Relaxed structures from a DFT study of these cases:
- the added Co atom (originally bonded to 3 Co) carrying 1 Me2amd (Me2amd = N,N'-dimethylacetamidinate) on Co(0001) with an adatom
- the reaction Co(Me2amd)* + H(Me2amd)(g) → Co(Me2amd)2* + 0.5 H2(g) (Me2amd = N,N'-dimethylacetamidinate) at the added Co atom (originally bonded to 3 Co) on Co(0001) with an adatom
- the added Co atom (originally bonded to 3 Co) carrying 2 Me2amd (Me2amd = N,N'-dimethylacetamidinate) on Co(0001) with an adatom
- the reaction Co(Me2amd)2* → Co(Me2amd)2(g) (Me2amd = N,N'-dimethylacetamidinate) at the added Co atom (originally bonded to 3 Co) on Co(0001) with an adatom
- the reaction Co* + 2 H(Me2amd)(g) → Co(Me2amd)2(g) + H2(g) (Me2amd = N,N'-dimethylacetamidinate) at the added Co atom (originally bonded to 3 Co) on Co(0001) with an adatom
- the etch reaction Co(s) + 2 H(Me2amd)(g) → Co(Me2amd)2(g) + H2(g) (Me2amd = N,N'-dimethylacetamidinate) of bulk Co (P63/mmc)

They can include metastable forms and reference structures, such as a clean host or a free molecule. Learned potentials proposed many of the starting structures, and made any amorphous part.

A slab (C8Co76H18N4, net moment 131.5 μB), relaxed in r2SCAN+rVV10 with the first 25 atoms held:
106
Lattice="12.3167 0 0 6.1583 10.6666 0 0 0 25" pbc="T T F"
Co 0 0 6
Co 2.463 0 6
Co 4.927 0 6
Co 7.39 0 6
Co 9.853 0 6
Co 1.232 2.133 6
Co 3.695 2.133 6
Co 6.158 2.133 6
Co 8.622 2.133 6
Co 11.085 2.133 6
Co 2.463 4.267 6
Co 4.927 4.267 6
Co 7.39 4.267 6
Co 9.853 4.267 6
Co 12.317 4.267 6
Co 3.695 6.4 6
Co 6.158 6.4 6
Co 8.622 6.4 6
Co 11.085 6.4 6
Co 13.548 6.4 6
Co 4.927 8.533 6
Co 7.39 8.533 6
Co 9.853 8.533 6
Co 12.317 8.533 6
Co 14.78 8.533 6
Co 7.413 1.429 7.938
Co 9.865 1.438 7.946
Co 12.321 1.437 7.947
Co 2.489 1.46 7.932
Co 4.911 1.451 7.94
Co 6.143 3.549 7.911
Co 8.615 3.556 7.931
Co 11.116 3.558 7.936
Co 13.564 3.568 7.947
Co 9.854 5.693 7.941
Co 12.293 5.702 7.947
Co 13.529 7.849 7.938
Co 16.023 7.831 7.927
Co 9.851 9.975 7.903
Co 17.255 9.999 7.931
Co 3.687 3.57 7.959
Co 4.93 5.719 7.953
Co 7.344 5.695 7.976
Co 14.747 5.724 7.951
Co 6.185 7.83 7.964
Co 8.616 7.824 7.96
Co 11.08 7.82 8.02
Co 7.398 9.936 7.967
Co 12.33 9.951 7.96
Co 14.786 9.981 7.954
Co 9.901 4.171 9.843
Co 7.372 0.001 9.94
Co 2.422 0.067 9.854
Co 4.949 0.071 9.856
Co 8.636 2.081 9.903
Co 11.094 2.095 9.946
Co 13.55 2.146 9.926
Co 6.164 2.151 9.911
Co 7.381 4.221 9.884
Co 4.921 4.297 9.897
Co 12.345 4.261 9.907
Co 8.658 6.256 9.944
Co 3.699 6.403 9.92
Co 13.556 6.387 9.899
Co 14.765 8.53 9.896
Co 17.244 8.54 9.869
Co 16.004 10.637 9.94
Co 6.164 10.662 9.91
Co 3.694 2.178 9.977
Co 2.484 4.284 9.953
Co 9.9 8.705 9.976
Co 6.132 6.445 10.118
Co 11.097 6.374 10.1
Co 7.411 8.526 10.114
Co 12.371 8.528 10.124
N 8.099 5.941 11.866
Co 9.263 7.442 11.927
N 10.42 8.941 11.911
C 6.907 6.727 12.02
N 11.112 6.818 12.01
N 7.43 8.066 12.03
C 11.62 8.165 12.036
H 4.939 0.215 12.439
H 7.426 4.003 12.43
H 9.172 4.24 12.424
H 9.353 10.64 12.477
C 8.224 4.724 12.659
C 10.307 10.161 12.696
H 11.222 4.881 12.771
H 12.746 5.753 12.828
H 5.784 9.147 12.795
H 7.322 9.995 12.81
H 5.555 5.308 12.895
H 12.957 9.575 12.947
C 11.663 5.858 12.961
H 5.012 6.975 12.989
H 13.524 7.914 12.986
C 6.859 9.023 12.97
C 5.889 6.332 13.056
C 12.639 8.542 13.078
H 8.188 4.95 13.732
H 10.369 9.945 13.77
H 11.46 6.153 13.998
H 7.017 8.71 14.009
H 6.31 6.414 14.069
H 12.226 8.424 14.091

A slab (C8Co76H18N4, net moment 132.3 μB), relaxed in r2SCAN+rVV10 with the first 25 atoms held:
106
Lattice="12.3167 0 0 6.1583 10.6666 0 0 0 25" pbc="T T F"
Co 0 0 6
Co 2.463 0 6
Co 4.927 0 6
Co 7.39 0 6
Co 9.853 0 6
Co 1.232 2.133 6
Co 3.695 2.133 6
Co 6.158 2.133 6
Co 8.622 2.133 6
Co 11.085 2.133 6
Co 2.463 4.267 6
Co 4.927 4.267 6
Co 7.39 4.267 6
Co 9.853 4.267 6
Co 12.317 4.267 6
Co 3.695 6.4 6
Co 6.158 6.4 6
Co 8.622 6.4 6
Co 11.085 6.4 6
Co 13.548 6.4 6
Co 4.927 8.533 6
Co 7.39 8.533 6
Co 9.853 8.533 6
Co 12.317 8.533 6
Co 14.78 8.533 6
Co 4.906 1.427 7.915
Co 12.285 1.422 7.911
Co 8.635 3.549 7.937
Co 3.716 3.553 7.945
Co 6.139 3.562 7.928
Co 7.389 5.699 7.929
Co 9.819 5.679 7.931
Co 12.338 5.656 7.923
Co 14.801 5.672 7.922
Co 6.15 7.823 7.938
Co 11.052 7.837 7.872
Co 13.513 7.825 7.926
Co 15.966 7.818 7.943
Co 14.742 9.936 7.945
Co 17.211 9.947 7.934
Co 12.292 9.954 7.94
Co 2.448 1.38 7.972
Co 7.366 1.411 7.95
Co 9.856 1.412 7.952
Co 13.536 3.551 7.962
Co 4.92 5.669 7.952
Co 8.616 7.817 8.01
Co 7.383 9.944 7.951
Co 9.84 9.969 8.015
Co 11.099 3.572 8.057
Co 11.156 6.431 9.777
Co 9.861 0.007 9.901
Co 12.327 0.028 9.851
Co 5.009 0.064 9.904
Co 1.236 2.131 9.886
Co 3.664 2.13 9.918
Co 8.585 2.111 9.867
Co 6.135 2.169 9.907
Co 2.475 4.251 9.907
Co 7.371 4.266 9.855
Co 3.717 6.406 9.934
Co 6.1 6.376 9.88
Co 13.623 6.437 9.853
Co 4.943 8.533 9.904
Co 12.389 8.551 9.911
Co 13.571 10.656 9.929
Co 11.071 2.169 10.04
Co 4.914 4.262 9.995
Co 8.55 6.395 10.047
Co 7.337 8.51 10.012
Co 10.008 8.544 9.998
Co 14.824 8.551 9.953
Co 9.809 4.276 10.085
Co 8.637 10.565 10.129
Co 12.41 4.376 10.266
N 10.526 3.19 11.636
N 9.125 9.228 11.584
Co 10.199 6.148 11.778
C 8.069 8.324 11.92
N 8.453 6.954 12.007
C 11.746 3.734 12.107
N 11.781 5.107 12.188
H 8.729 2.294 12.271
H 10.714 10.341 12.396
H 6.515 6.169 12.469
H 12.527 1.854 12.74
C 9.694 2.594 12.692
H 7.866 5.064 12.69
H 13.843 5.33 12.714
H 12.874 6.803 12.721
C 9.847 9.776 12.743
C 7.559 6.104 12.806
H 6.888 9.887 12.765
H 6.133 8.304 12.913
C 12.592 2.902 13.035
H 13.639 3.196 13.002
C 12.859 5.738 12.96
C 7.084 8.831 12.955
H 10.159 1.705 13.13
H 9.215 10.445 13.336
H 10.202 8.958 13.386
H 9.505 3.327 13.489
H 7.605 6.379 13.866
H 12.674 5.612 14.032
H 7.494 8.724 13.969
H 12.237 3.003 14.068

A slab (C8Co76H18N4, net moment 131 μB), relaxed in r2SCAN+rVV10 with the first 25 atoms held:
106
Lattice="12.3167 0 0 6.1583 10.6666 0 0 0 25" pbc="T T F"
Co 0 0 6
Co 2.463 0 6
Co 4.927 0 6
Co 7.39 0 6
Co 9.853 0 6
Co 1.232 2.133 6
Co 3.695 2.133 6
Co 6.158 2.133 6
Co 8.622 2.133 6
Co 11.085 2.133 6
Co 2.463 4.267 6
Co 4.927 4.267 6
Co 7.39 4.267 6
Co 9.853 4.267 6
Co 12.317 4.267 6
Co 3.695 6.4 6
Co 6.158 6.4 6
Co 8.622 6.4 6
Co 11.085 6.4 6
Co 13.548 6.4 6
Co 4.927 8.533 6
Co 7.39 8.533 6
Co 9.853 8.533 6
Co 12.317 8.533 6
Co 14.78 8.533 6
Co 2.478 1.431 7.928
Co 7.394 1.426 7.927
Co 12.321 1.418 7.938
Co 4.925 1.455 7.932
Co 11.108 3.54 7.929
Co 13.564 3.536 7.948
Co 6.122 3.582 7.946
Co 8.603 3.56 7.926
Co 7.387 5.699 7.938
Co 12.306 5.675 7.944
Co 14.785 5.694 7.938
Co 16.014 7.852 7.941
Co 9.846 9.958 7.891
Co 14.8 9.984 7.949
Co 17.222 9.98 7.946
Co 9.857 1.429 7.964
Co 3.704 3.581 7.964
Co 4.91 5.686 7.952
Co 9.848 5.696 7.96
Co 6.176 7.839 7.964
Co 8.599 7.8 7.99
Co 11.118 7.794 7.983
Co 13.543 7.842 7.965
Co 7.388 9.934 7.966
Co 12.317 9.944 7.951
Co 4.918 0.049 9.835
Co 2.451 0.061 9.838
Co 9.863 4.189 9.844
Co 9.904 8.565 9.809
Co 6.163 2.136 9.895
Co 8.631 2.093 9.919
Co 13.527 2.141 9.933
Co 3.673 2.19 9.914
Co 7.362 4.221 9.861
Co 12.319 4.243 9.881
Co 14.776 4.284 9.929
Co 6.14 6.406 9.896
Co 13.535 6.424 9.864
Co 16.016 6.43 9.913
Co 4.957 8.536 9.917
Co 14.747 8.547 9.921
Co 13.559 10.654 9.898
Co 18.461 10.659 9.906
Co 11.077 2.092 9.953
Co 4.916 4.275 9.987
Co 16.014 10.633 9.983
Co 8.577 6.311 10.071
Co 11.064 6.324 10.087
Co 7.443 8.576 10.165
Co 12.318 8.573 10.256
N 11.401 6.565 12.018
Co 9.742 7.525 11.951
N 11.228 8.79 11.964
N 8.305 6.241 12.118
C 12.155 7.764 12.146
N 8.006 8.482 12.138
H 8.93 4.253 12.214
H 8.196 10.555 12.301
H 4.462 0.076 12.387
H 11.1 4.606 12.66
H 12.78 5.114 12.691
H 12.325 10.437 12.73
C 8.365 4.961 12.822
C 7.883 7.318 12.836
C 11.324 10 12.773
H 7.356 4.551 12.936
C 11.753 5.446 12.884
H 14.005 7.05 12.942
C 7.852 9.716 12.91
H 13.836 8.799 12.964
C 13.299 7.864 13.107
H 6.798 9.894 13.139
H 8.843 5.05 13.803
H 8.433 9.693 13.838
H 11.068 9.777 13.817
H 11.657 5.713 13.944
H 6.149 7.541 14.001
H 12.939 7.813 14.144
C 7.194 7.249 14.158
H 7.211 6.249 14.58
H 7.622 7.945 14.877

A slab (C8Co76H18N4, net moment 132.9 μB), relaxed in r2SCAN+rVV10 with the first 25 atoms held:
106
Lattice="12.3167 0 0 6.1583 10.6666 0 0 0 25" pbc="T T F"
Co 0 0 6
Co 2.463 0 6
Co 4.927 0 6
Co 7.39 0 6
Co 9.853 0 6
Co 1.232 2.133 6
Co 3.695 2.133 6
Co 6.158 2.133 6
Co 8.622 2.133 6
Co 11.085 2.133 6
Co 2.463 4.267 6
Co 4.927 4.267 6
Co 7.39 4.267 6
Co 9.853 4.267 6
Co 12.317 4.267 6
Co 3.695 6.4 6
Co 6.158 6.4 6
Co 8.622 6.4 6
Co 11.085 6.4 6
Co 13.548 6.4 6
Co 4.927 8.533 6
Co 7.39 8.533 6
Co 9.853 8.533 6
Co 12.317 8.533 6
Co 14.78 8.533 6
Co 2.503 1.447 7.94
Co 12.322 1.432 7.931
Co 11.112 3.57 7.896
Co 4.91 5.701 7.944
Co 7.386 5.688 7.936
Co 9.847 5.711 7.931
Co 14.769 5.71 7.922
Co 8.595 7.849 7.925
Co 6.182 7.855 7.938
Co 14.777 9.944 7.939
Co 9.863 9.98 7.928
Co 12.321 9.954 7.939
Co 17.251 9.957 7.926
Co 4.923 1.435 7.955
Co 7.408 1.436 7.952
Co 9.834 1.435 7.959
Co 3.667 3.583 7.953
Co 6.15 3.581 7.964
Co 8.57 3.556 7.995
Co 13.533 3.562 7.971
Co 12.28 5.686 8.021
Co 11.071 7.824 7.961
Co 13.553 7.837 7.952
Co 15.991 7.84 7.965
Co 7.396 9.976 7.965
Co 11.095 2.094 9.85
Co 9.901 4.206 9.8
Co 2.461 -0.001 9.926
Co 1.273 2.098 9.885
Co 3.726 2.142 9.949
Co 6.18 2.136 9.88
Co 4.949 4.247 9.917
Co 2.481 4.266 9.888
Co 3.7 6.395 9.922
Co 6.146 6.423 9.876
Co 8.612 6.443 9.907
Co 13.552 6.391 9.898
Co 4.923 8.513 9.928
Co 12.329 8.498 9.915
Co 9.83 8.558 9.876
Co 6.162 10.64 9.919
Co 11.103 10.649 9.916
Co 16.009 10.631 9.878
Co 13.55 10.652 9.877
Co 7.39 8.529 9.978
Co 14.779 8.525 9.975
Co 12.32 4.224 10.141
Co 7.4 4.328 10.141
Co 11.06 6.433 10.148
Co 8.655 2.123 10.181
Co 9.285 5.23 11.719
N 12.32 4.333 12.13
N 8.551 2.169 12.156
H 13.049 2.385 12.246
N 7.632 4.295 12.236
N 10.936 6.194 12.214
H 9.864 0.561 12.31
H 6.692 6.151 12.428
H 9.83 7.955 12.404
C 7.878 3.078 12.82
C 13.076 3.303 12.839
C 11.835 5.341 12.812
H 8.257 0.215 12.945
C 9.03 0.988 12.872
H 5.682 4.8 12.936
C 6.705 5.192 12.948
C 10.624 7.436 12.942
H 14.129 3.583 12.957
H 11.49 8.105 12.974
H 12.646 3.071 13.818
H 9.397 1.234 13.874
H 7.014 5.371 13.983
H 10.274 7.246 13.963
C 7.308 2.811 14.184
H 6.235 3.009 14.162
C 12.271 5.639 14.219
H 12.652 6.661 14.262
H 7.456 1.782 14.49
H 13.059 4.972 14.549
H 7.738 3.471 14.941
H 11.438 5.58 14.923

A molecule (C4H10N2), relaxed in r2SCAN+rVV10:
16
C4H10N2
H 0.892 -0.259 -1.197
N 0.899 -0.352 1.35
C 2.155 -0.716 0.732
C -0.044 0.037 0.573
C -1.357 0.439 1.17
N 0.07 0.156 -0.793
C -1.051 0.337 -1.691
H 2.614 0.123 0.187
H 2.054 -1.552 0.021
H 2.858 -1.032 1.501
H -1.589 1.484 0.948
H -2.18 -0.165 0.78
H -1.295 0.309 2.246
H -1.639 1.209 -1.404
H -1.72 -0.531 -1.727
H -0.669 0.514 -2.695

A molecule (C8CoH18N4, net moment 3 μB), relaxed in r2SCAN+rVV10:
31
C8CoH18N4
Co 0.004 -0.004 0.002
N -0.461 1.511 1.233
C -1.485 2.426 1.663
C 0.766 1.507 1.74
C 1.265 2.427 2.811
N 1.522 0.569 1.177
C 2.894 0.368 1.558
H -2.394 2.226 1.096
H -1.734 2.317 2.727
H -1.217 3.477 1.49
H 1.606 1.848 3.672
H 2.129 2.989 2.449
H 0.501 3.127 3.139
H 3.005 0.099 2.618
H 3.31 -0.448 0.969
H 3.518 1.254 1.379
N -0.197 -0.336 -1.963
C 0.009 0.16 -3.297
C -0.774 -1.511 -1.732
C -1.252 -2.417 -2.825
N -0.863 -1.761 -0.432
C -1.447 -2.966 0.097
H 0.652 -0.496 -3.9
H -0.93 0.296 -3.85
H 0.498 1.133 -3.243
H -1.988 -1.899 -3.445
H -1.699 -3.328 -2.436
H -0.421 -2.684 -3.481
H -1.397 -2.93 1.185
H -2.503 -3.084 -0.176
H -0.916 -3.872 -0.223

A molecule (C8CoH18N4, net moment 1 μB), relaxed in r2SCAN+rVV10:
31
C8CoH18N4
Co -0.003 0.002 0
N 0.712 0.094 1.778
C 1.597 0.912 2.556
C -0.376 -0.489 2.255
C -0.765 -0.595 3.695
N -1.1 -0.932 1.226
C -2.38 -1.571 1.36
H 2.593 0.902 2.111
H 1.692 0.556 3.587
H 1.266 1.959 2.595
H -1.466 -1.414 3.849
H -1.247 0.327 4.029
H 0.108 -0.757 4.327
H -2.313 -2.525 1.897
H -3.121 -0.946 1.876
H -2.77 -1.788 0.366
N -0.712 -0.097 -1.781
C -1.591 -0.918 -2.562
C 0.374 0.491 -2.255
C 0.768 0.594 -3.694
N 1.092 0.941 -1.224
C 2.374 1.577 -1.354
H -2.587 -0.92 -2.115
H -1.693 -0.554 -3.59
H -1.251 -1.961 -2.611
H -0.103 0.766 -4.327
H 1.478 1.405 -3.846
H 1.239 -0.335 -4.028
H 2.31 2.53 -1.895
H 2.76 1.796 -0.359
H 3.116 0.95 -1.866

A molecule (C8CoH18N4, net moment 1 μB), relaxed in r2SCAN+rVV10:
31
C8CoH18N4
Co 0.001 0 -0.001
N -1.005 1.561 0.358
C -1.799 2.204 1.367
C -1.139 1.81 -0.948
C -2.07 2.831 -1.516
N -0.349 0.984 -1.611
C -0.341 0.794 -3.032
H -1.501 1.829 2.345
H -2.875 2.014 1.253
H -1.653 3.292 1.378
H -1.983 3.771 -0.968
H -1.877 3.019 -2.569
H -3.106 2.494 -1.413
H -0.582 1.712 -3.578
H -1.051 0.019 -3.35
H 0.653 0.477 -3.352
N 0.343 -0.988 1.608
C 0.33 -0.799 3.029
C 1.14 -1.809 0.948
C 2.071 -2.83 1.518
N 1.013 -1.557 -0.358
C 1.809 -2.201 -1.366
H 0.57 -1.716 3.575
H 1.038 -0.023 3.349
H -0.665 -0.482 3.346
H 3.106 -2.491 1.419
H 1.987 -3.769 0.969
H 1.874 -3.019 2.57
H 1.517 -1.822 -2.345
H 2.885 -2.016 -1.247
H 1.658 -3.288 -1.38
